Relaxed surfaces of TmRhSn (P-62m)

Miller indices refer to the conventional cell with roughly a = 7.5 Å, c = 3.7 Å. A slab's termination, or an adsorbate's site, needn't be the most stable one. Unless it was free, the lattice is the bulk crystal's, which may come from another functional.

A (0001) slab (9 Rh, 9 Sn and 9 Tm atoms), relaxed in r2SCAN with the first 9 atoms held:
27
Lattice="7.5504 0 0 -3.7752 6.5388 0 0 0 24.5131" pbc="T T F"
Sn 2.011 0 11.335
Sn -1.005 1.742 11.335
Rh 3.775 2.18 11.335
Rh 0 4.359 11.335
Sn 2.77 4.797 11.335
Rh 0 0 13.178
Tm 4.512 0 13.178
Tm 1.519 2.631 13.178
Tm -2.256 3.907 13.178
Sn 2.149 0 7.623
Sn -1.074 1.861 7.623
Sn 2.701 4.678 7.623
Rh 3.775 2.18 7.856
Rh 0 4.359 7.856
Rh 0 0 9.343
Tm 4.58 0 9.536
Tm 1.485 2.572 9.536
Tm -2.29 3.966 9.536
Sn 2.031 0 15.066
Sn -1.016 1.759 15.066
Sn 2.76 4.78 15.066
Rh 3.775 2.18 15.185
Rh 0 4.359 15.185
Rh 0 0 16.776
Tm 4.622 0 16.765
Tm 1.464 2.536 16.765
Tm -2.311 4.002 16.765

A (11-21) slab (12 Rh, 12 Sn and 12 Tm atoms), relaxed in r2SCAN with the first 18 atoms held:
36
Lattice="8.4017 0 0 -1.7762 8.2118 0 0 0 24.5298" pbc="T T F"
Rh 1.616 2.003 10.287
Sn 6.53 8.094 10.373
Tm 4.598 5.699 10.802
Sn 4.232 2.472 10.903
Sn 1.521 4.659 10.903
Tm 7.288 2.81 11.348
Tm 1.206 7.717 11.348
Rh 5.817 0.268 11.606
Rh -0.968 5.742 11.606
Rh 3.233 4.007 12.924
Sn 1.521 1.885 13.01
Tm 6.215 7.703 13.439
Sn 5.848 4.475 13.54
Sn 3.137 6.662 13.54
Tm 4.598 1.508 13.985
Tm 0.502 4.813 13.985
Rh 7.434 2.271 14.243
Rh 0.648 7.746 14.243
Sn 4.812 5.964 7.605
Rh 6.453 7.998 7.813
Sn 2.505 0.326 8.089
Sn -0.21 2.517 8.089
Tm 2.882 3.572 8.263
Tm 5.614 0.647 8.793
Tm -0.554 5.623 8.793
Rh 5.736 3.678 8.932
Rh 2.382 6.384 8.932
Rh 4.794 5.942 15.506
Tm 1.251 1.551 15.973
Sn 3.154 3.909 16.018
Sn 6.648 0.331 16.329
Sn -1.082 6.568 16.329
Tm 6.354 3.509 16.454
Tm 2.087 6.952 16.454
Rh 4.252 1.517 16.602
Rh 0.584 4.476 16.602

A (21-30) slab (15 Rh, 15 Sn and 15 Tm atoms), relaxed in r2SCAN with the first 13 atoms held:
45
Lattice="3.6852 0 0 0 19.9765 0 0 0 26.8334" pbc="T T F"
Rh 0 0 11.769
Rh 1.843 15.696 12.593
Tm 0 2.871 12.764
Sn 1.843 8.655 12.924
Rh 1.843 11.415 13.417
Sn 1.843 5.234 13.582
Sn 1.843 0.38 13.744
Tm 0 13.695 13.728
Tm 0 17.68 13.758
Rh 0 7.134 14.241
Rh 1.843 2.854 15.064
Tm 0 10.006 15.235
Sn 1.843 15.789 15.395
Rh 1.843 1.303 7.929
Sn 1.843 14.423 8.049
Tm 0 8.481 8.156
Sn 1.843 10.988 8.472
Sn 1.843 5.97 8.615
Rh 1.843 17.075 8.705
Tm 0 3.335 8.843
Tm 0 19.358 8.783
Rh 0 12.854 9.247
Rh 1.843 8.518 10.127
Tm 0 15.787 10.348
Sn 1.843 1.489 10.526
Rh 1.843 4.23 10.901
Tm 0 6.501 11.234
Sn 1.843 13.226 11.212
Sn 1.843 18.121 11.154
Tm 0 10.571 11.281
Rh 1.843 18.503 15.945
Sn 1.843 7.525 16.126
Sn 1.843 12.349 16.061
Tm 0 0.899 16.242
Tm 0 4.851 16.202
Rh 0 14.223 16.581
Rh 1.843 9.933 17.557
Tm 0 17.054 17.607
Sn 1.843 3.022 18.011
Rh 1.843 5.786 18.124
Tm 0 7.89 18.537
Tm 0 11.785 18.564
Sn 1.843 19.459 18.576
Sn 1.843 14.497 18.701
Rh 0 1.326 18.872

A (10-10) slab (6 Rh, 6 Sn and 6 Tm atoms), relaxed in r2SCAN:
18
Lattice="3.6852 0 0 0 7.5504 0 0 0 27.1017" pbc="T T F"
Tm 0 5.888 7.886
Sn 1.843 1.043 8.212
Rh 1.843 3.856 8.35
Rh 0 0.031 10.242
Tm 0 3.018 10.25
Sn 1.843 5.595 10.394
Sn 1.843 0.977 11.988
Rh 1.843 3.768 12.462
Tm 0 6.025 12.981
Tm 0 2.25 14.121
Rh 1.843 7.543 14.639
Sn 1.843 4.752 15.114
Sn 1.843 1.82 16.708
Rh 0 3.806 16.86
Tm 0 6.793 16.852
Rh 1.843 0.081 18.752
Sn 1.843 4.818 18.89
Tm 0 2.113 19.216

A (20-21) slab (15 Rh, 15 Sn and 15 Tm atoms), relaxed in r2SCAN with the first 15 atoms held:
45
Lattice="7.5504 0 0 3.7752 9.8529 0 0 0 26.7828" pbc="T T F"
Tm 4.512 2.757 11.319
Rh 7.55 2.757 11.319
Sn 6.545 0.223 11.398
Rh 7.55 9.785 11.726
Tm 9.07 7.26 11.796
Sn 2.011 4.135 12.541
Tm 1.519 1.01 13.287
Rh 3.775 8.338 13.357
Sn 6.545 8.048 13.684
Sn 6.545 2.979 13.844
Tm 4.512 5.513 13.764
Rh 7.55 5.513 13.764
Tm 5.294 0.164 14.241
Rh 3.775 2.689 14.172
Sn 9.561 6.892 14.987
Sn 5.595 8.165 7.754
Sn 6.625 2.35 8.645
Tm 5.186 5.101 8.578
Rh 3.907 2.685 8.724
Sn 2.771 7.183 8.704
Rh 3.761 9.688 8.954
Tm 8.309 9.7 9.027
Rh 7.558 6.979 9.258
Tm 9.09 4.42 9.38
Sn 1.963 1.328 10.036
Rh 3.747 5.518 10.893
Tm 5.244 8.05 10.892
Sn 6.586 5.285 11.243
Tm 1.523 3.787 15.767
Rh 7.542 1.272 15.868
Sn 2.757 0.941 16.028
Sn 6.564 5.81 16.238
Tm 4.53 8.29 16.226
Rh 7.605 8.332 16.252
Tm 5.257 2.968 16.723
Rh 3.794 5.476 16.686
Sn 9.542 9.71 17.599
Rh 7.704 4.18 18.079
Tm 9.135 6.589 18.168
Rh 3.583 1.24 18.439
Tm 0.818 1.305 18.494
Sn 2.816 3.758 18.849
Rh 3.94 8.276 18.796
Tm 5.263 5.786 18.944
Sn 6.642 8.537 18.919

A (31-40) slab (18 Rh, 18 Sn and 18 Tm atoms), relaxed in r2SCAN with the first 20 atoms held:
54
Lattice="3.6852 0 0 0 27.2233 0 0 0 26.1927" pbc="T T F"
Sn 1.843 16.053 11.277
Tm 0 25.117 11.289
Rh 1.843 18.847 11.517
Tm 0 10.279 11.642
Tm 0 21.145 11.62
Rh 1.843 3.141 12.122
Sn 1.843 12.707 12.243
Rh 0 14.659 12.726
Sn 1.843 7.887 12.845
Tm 0 5.223 13.102
Sn 1.843 23.382 13.091
Rh 1.843 26.176 13.331
Tm 0 1.251 13.434
Tm 0 17.608 13.456
Rh 1.843 10.471 13.935
Sn 1.843 20.036 14.057
Rh 0 21.988 14.54
Sn 1.843 15.216 14.658
Sn 1.843 3.488 14.904
Tm 0 12.552 14.916
Sn 1.843 1.491 7.744
Rh 1.843 4.219 8.168
Tm 0 6.306 8.166
Tm 0 22.785 8.353
Sn 1.843 25.312 8.454
Rh 1.843 15.661 8.734
Rh 0 0.005 9.043
Sn 1.843 20.339 9.06
Sn 1.843 8.819 9.178
Tm 0 17.754 9.479
Tm 0 13.752 9.79
Tm 0 3.032 9.932
Rh 1.843 11.49 9.926
Rh 1.843 22.998 10.317
Sn 1.843 5.474 10.537
Rh 0 7.377 10.92
Sn 1.843 0.539 10.97
Rh 1.843 6.242 15.202
Tm 0 8.625 15.28
Tm 0 24.852 15.304
Sn 1.843 0.129 15.803
Rh 1.843 17.771 15.779
Rh 0 2.037 16.236
Tm 0 19.702 16.622
Sn 1.843 22.426 16.734
Rh 1.843 13.66 16.765
Sn 1.843 10.901 16.876
Tm 0 4.947 16.991
Tm 0 15.816 16.992
Rh 1.843 25.167 17.348
Sn 1.843 7.427 17.736
Rh 0 9.285 17.865
Sn 1.843 2.498 18.332
Tm 0 27.024 18.282

A (31-40) slab (18 Rh, 18 Sn and 18 Tm atoms), relaxed in r2SCAN with the first 21 atoms held:
54
Lattice="3.6852 0 0 0 27.2233 0 0 0 26.1592" pbc="T T F"
Rh 1.843 26.176 11.152
Tm 0 1.251 11.255
Tm 0 17.608 11.277
Rh 1.843 10.471 11.756
Sn 1.843 20.036 11.878
Rh 0 21.988 12.361
Sn 1.843 15.216 12.479
Sn 1.843 3.488 12.725
Tm 0 12.552 12.737
Rh 1.843 6.282 12.965
Tm 0 8.581 13.069
Tm 0 24.938 13.091
Rh 1.843 17.8 13.57
Sn 1.843 0.142 13.691
Rh 0 2.094 14.174
Sn 1.843 22.546 14.293
Sn 1.843 10.818 14.539
Tm 0 19.881 14.55
Rh 1.843 13.612 14.779
Tm 0 5.044 14.904
Tm 0 15.91 14.882
Tm 0 2.874 7.98
Sn 1.843 5.428 8.063
Rh 1.843 22.969 8.427
Sn 1.843 0.437 8.709
Rh 0 7.179 8.923
Sn 1.843 16.059 9.135
Tm 0 25.07 9.176
Tm 0 21.108 9.443
Rh 1.843 18.79 9.543
Tm 0 10.231 9.716
Rh 1.843 3.164 9.914
Sn 1.843 12.744 9.88
Rh 0 14.636 10.531
Sn 1.843 7.866 10.665
Tm 0 5.27 10.891
Sn 1.843 23.368 10.995
Sn 1.843 7.45 15.507
Rh 1.843 25.071 15.473
Rh 0 9.359 15.851
Sn 1.843 2.638 16.019
Rh 1.843 20.966 16.37
Tm 0 27.207 16.363
Sn 1.843 18.195 16.472
Tm 0 12.283 16.617
Tm 0 23.212 16.734
Rh 1.843 5.172 17.231
Sn 1.843 14.742 17.353
Rh 0 16.595 17.481
Sn 1.843 9.86 17.941
Tm 0 7.126 18.051
Rh 1.843 1.039 18.165
Sn 1.843 25.495 18.308
Tm 0 3.215 18.364

A (10-11) slab (12 Rh, 12 Sn and 12 Tm atoms), relaxed in r2SCAN with the first 14 atoms held:
36
Lattice="7.5504 0 0 3.7752 7.5058 0 0 0 27.8286" pbc="T T F"
Sn 10.32 6.893 11.716
Rh 7.55 6.512 11.931
Tm 4.512 1.809 12.466
Rh 7.55 1.809 12.466
Rh 3.775 4.613 13.001
Sn 6.545 4.231 13.216
Tm 5.294 7.023 13.758
Sn 2.011 2.714 14.071
Tm 9.07 5.911 14.384
Sn 6.545 1.197 14.926
Rh 3.775 0.815 15.141
Tm 4.512 3.619 15.676
Rh 7.55 3.619 15.676
Rh 3.775 6.422 16.211
Sn 5.707 6.418 7.75
Tm 1.593 2.249 8.161
Sn 2.932 5.148 8.422
Rh 7.775 4.742 8.761
Rh 7.552 0.089 9.339
Tm 8.337 7.416 9.339
Sn 6.398 2.505 9.629
Rh 3.643 2.751 9.835
Tm 5.294 5.156 10.609
Sn 2.016 0.859 10.909
Tm 9.014 4.079 11.164
Sn 6.547 6.054 16.339
Tm 1.485 1.368 16.937
Sn 9.574 4.571 17.265
Tm 5.293 0.219 17.589
Rh 3.644 2.653 18.358
Sn 6.358 2.965 18.416
Rh 7.456 5.376 18.705
Tm 4.571 5.572 18.742
Rh 7.869 0.864 19.295
Sn 2.915 0.23 19.687
Tm 9.06 3.096 19.924

A (21-31) slab (15 Rh, 15 Sn and 15 Tm atoms), relaxed in r2SCAN with the first 17 atoms held:
45
Lattice="8.4017 0 0 -0.1598 10.5502 0 0 0 25.288" pbc="T T F"
Tm 4.598 6.306 11.397
Tm 1.206 8.396 11.422
Rh 4.041 9.199 11.48
Rh 1.616 2.599 11.822
Sn 1.521 5.324 11.755
Rh 7.434 6.549 12.164
Sn 4.232 3.206 12.302
Sn 8.306 0.566 12.436
Tm 7.288 3.645 12.648
Tm 6.215 8.905 13.449
Tm 2.982 0.445 13.474
Rh 5.817 1.248 13.533
Sn 3.137 7.923 13.808
Rh 3.233 5.198 13.875
Rh 0.648 9.148 14.217
Sn 5.848 5.805 14.354
Sn 1.521 3.165 14.489
Sn 6.665 10.513 7.733
Rh 6.49 7.778 7.952
Sn 4.782 5.82 8.206
Sn 0.697 8.546 8.211
Rh 4.453 1.102 8.332
Tm 3.942 8.903 8.701
Tm 2.969 3.644 9.389
Tm 7.828 5.852 9.443
Rh 2.363 6.623 9.435
Sn 8.211 2.789 9.522
Rh 0.062 0.144 9.838
Rh 5.748 3.972 10.101
Sn 2.64 0.604 10.181
Sn 6.587 8.601 10.44
Tm 5.698 1.073 10.614
Tm 0.523 6.253 14.696
Tm 8.004 1.001 15.442
Tm 4.667 3.028 15.517
Rh 7.452 3.928 15.621
Rh 4.847 7.789 15.857
Rh 2.558 1.251 16.092
Sn 4.835 10.498 16.056
Sn 7.395 8.56 16.529
Tm 2.112 8.931 16.56
Sn 3.244 5.831 16.826
Tm 1.16 3.688 17.345
Rh 0.616 6.474 17.329
Tm 6.393 5.74 17.36

A (30-31) slab (36 Rh, 36 Sn and 36 Tm atoms), relaxed in r2SCAN:
108
Lattice="7.5504 0 0 0 25.6893 0 0 0 26.5563" pbc="T T F"
Sn 6.565 22.969 7.916
Tm 4.485 25.284 7.931
Rh 7.43 25.46 7.897
Sn 2.773 10.494 8.127
Tm 5.204 8.335 8.247
Tm 1.488 21.033 8.28
Sn 1.903 1.506 8.429
Sn 5.674 14.379 8.711
Rh 0.094 9.958 8.813
Rh 3.935 22.764 8.758
Rh 3.935 5.966 8.926
Sn 2.861 18.324 8.867
Rh 0.147 18.707 8.924
Sn 6.63 5.575 8.982
Tm 1.532 7.716 9.239
Tm 5.357 20.388 9.224
Rh 0.027 3.081 9.535
Tm 4.489 3.211 9.646
Rh 3.704 15.879 9.629
Tm 0.811 15.941 9.658
Sn 2.766 13.363 9.838
Tm 1.373 24.264 9.778
Tm 5.319 11.432 9.886
Sn 6.508 0.731 10.085
Rh 3.752 0.534 10.297
Sn 1.931 4.805 10.42
Rh 3.767 9.028 10.442
Rh 0.001 13.345 10.427
Sn 5.754 17.483 10.407
Rh 7.544 21.805 10.437
Sn 6.511 8.783 10.894
Sn 2.778 21.632 10.936
Tm 1.511 10.804 10.995
Tm 5.325 23.663 10.963
Rh 3.805 19.152 11.426
Tm 4.536 6.339 11.489
Tm 0.742 19.15 11.473
Rh 0.01 6.424 11.557
Tm 1.478 1.867 11.741
Tm 5.206 14.586 11.85
Sn 6.556 3.915 11.964
Sn 2.786 16.732 11.999
Rh 3.737 3.64 12.303
Rh 3.773 12.102 12.263
Rh 7.538 16.409 12.269
Rh 7.532 25.05 12.262
Sn 2.068 7.92 12.402
Sn 5.752 20.784 12.388
Sn 2.746 24.849 12.545
Sn 6.591 11.942 12.687
Tm 5.283 1.18 12.881
Tm 1.542 14.003 12.862
Tm 0.737 22.367 13.241
Rh 0.003 9.402 13.254
Tm 4.513 9.51 13.316
Rh 3.778 22.474 13.302
Tm 1.508 5.007 13.675
Tm 5.317 17.873 13.695
Sn 2.816 19.934 13.869
Sn 6.521 7.027 14.011
Sn 1.977 11.093 14.168
Sn 5.843 23.956 14.154
Rh 7.512 2.547 14.253
Rh 3.757 6.827 14.294
Rh 3.763 15.468 14.287
Rh 7.549 19.775 14.294
Sn 2.781 2.272 14.593
Sn 6.562 15.145 14.557
Tm 1.431 17.291 14.706
Tm 5.253 4.32 14.816
Rh 3.785 25.453 14.999
Rh 0.03 12.724 15.13
Tm 4.517 12.727 15.084
Tm 0.761 25.537 15.068
Tm 1.55 8.213 15.593
Sn 6.554 10.244 15.62
Tm 5.287 21.072 15.562
Sn 2.736 23.093 15.662
Sn 5.706 1.382 16.137
Rh 3.768 10.071 16.119
Sn 1.979 14.393 16.149
Rh 3.776 18.532 16.13
Rh 7.542 22.849 16.114
Rh 7.527 5.653 16.259
Sn 2.733 5.456 16.471
Sn 6.541 18.513 16.718
Tm 1.544 20.445 16.67
Tm 5.148 7.612 16.778
Tm 0.714 2.977 16.91
Tm 4.586 15.936 16.899
Rh 7.479 15.997 16.927
Rh 3.802 3.106 17.021
Tm 1.582 11.488 17.332
Tm 5.307 24.16 17.317
Rh 0.159 0.222 17.631
Sn 2.855 0.612 17.574
Rh 3.922 13.17 17.632
Sn 6.636 13.553 17.689
Rh 3.869 21.919 17.744
Rh 0.16 9.112 17.798
Sn 1.899 17.497 17.846
Sn 5.678 4.682 18.127
Tm 5.263 10.843 18.276
Tm 1.429 23.542 18.31
Sn 6.549 21.383 18.429
Tm 0.709 6.593 18.625
Sn 2.79 8.907 18.641
Rh 3.655 6.416 18.659

A (11-20) slab (9 Rh, 9 Sn and 9 Tm atoms), relaxed in r2SCAN with the first 9 atoms held:
27
Lattice="3.6852 0 0 0 13.0777 0 0 0 25.843" pbc="T T F"
Tm 0 3.907 11.425
Tm 0 9.17 11.425
Sn 1.843 6.539 11.917
Sn 1.843 1.742 12.676
Sn 1.843 11.336 12.676
Rh 0 0 13.681
Rh 1.843 4.359 13.681
Rh 1.843 8.718 13.681
Tm 0 6.539 14.418
Sn 1.843 0 7.943
Tm 0 2.516 7.963
Tm 0 10.561 7.963
Sn 1.843 4.857 8.822
Sn 1.843 8.221 8.822
Rh 1.843 2.175 9.911
Rh 0 6.539 9.865
Rh 1.843 10.902 9.911
Tm 0 0 10.639
Tm 0 2.632 15.179
Tm 0 10.445 15.179
Sn 1.843 0 15.559
Sn 1.843 4.732 16.586
Sn 1.843 8.345 16.586
Rh 0 6.539 17.107
Rh 1.843 2.025 17.251
Rh 1.843 11.052 17.251
Tm 0 0 17.953

A (21-31) slab (15 Rh, 15 Sn and 15 Tm atoms), relaxed in r2SCAN with the first 18 atoms held:
45
Lattice="8.4017 0 0 -0.1598 10.5502 0 0 0 24.7619" pbc="T T F"
Rh 5.817 3.95 10.47
Sn 2.615 0.607 10.608
Sn 6.53 8.517 10.742
Tm 5.671 1.046 10.954
Tm 4.598 6.306 11.755
Tm 1.206 8.396 11.78
Rh 4.041 9.199 11.839
Sn 1.521 5.324 12.114
Rh 1.616 2.599 12.181
Rh 7.434 6.549 12.523
Sn 4.232 3.206 12.66
Sn 8.306 0.566 12.794
Tm 7.288 3.645 13.007
Tm 2.982 0.445 13.833
Tm 6.215 8.905 13.808
Rh 5.817 1.248 13.891
Rh 3.233 5.198 14.233
Sn 3.137 7.923 14.166
Sn 6.631 0.048 7.756
Tm 1.273 1.086 7.801
Tm 6.344 3.113 7.917
Rh 0.757 3.745 7.977
Rh 6.652 7.967 8.271
Sn 0.893 8.42 8.37
Sn 4.924 5.936 8.494
Rh 4.25 1.235 8.574
Tm 3.905 8.953 8.986
Tm 3 3.708 9.662
Tm 7.993 5.79 9.713
Rh 2.452 6.579 9.78
Rh 8.214 10.494 10.084
Sn 8.293 2.649 10.176
Rh 0.664 9.149 14.616
Sn 5.817 5.855 14.797
Tm 0.454 6.33 14.98
Sn 1.58 3.259 15.055
Rh 7.435 3.88 15.626
Tm 8.053 1.058 15.773
Tm 4.759 3.058 15.76
Rh 4.958 8.002 16.186
Rh 2.697 1.188 16.376
Sn 5.15 0.089 16.459
Sn 3.265 6.075 16.806
Sn 7.45 8.636 16.914
Tm 2.173 9.148 16.856
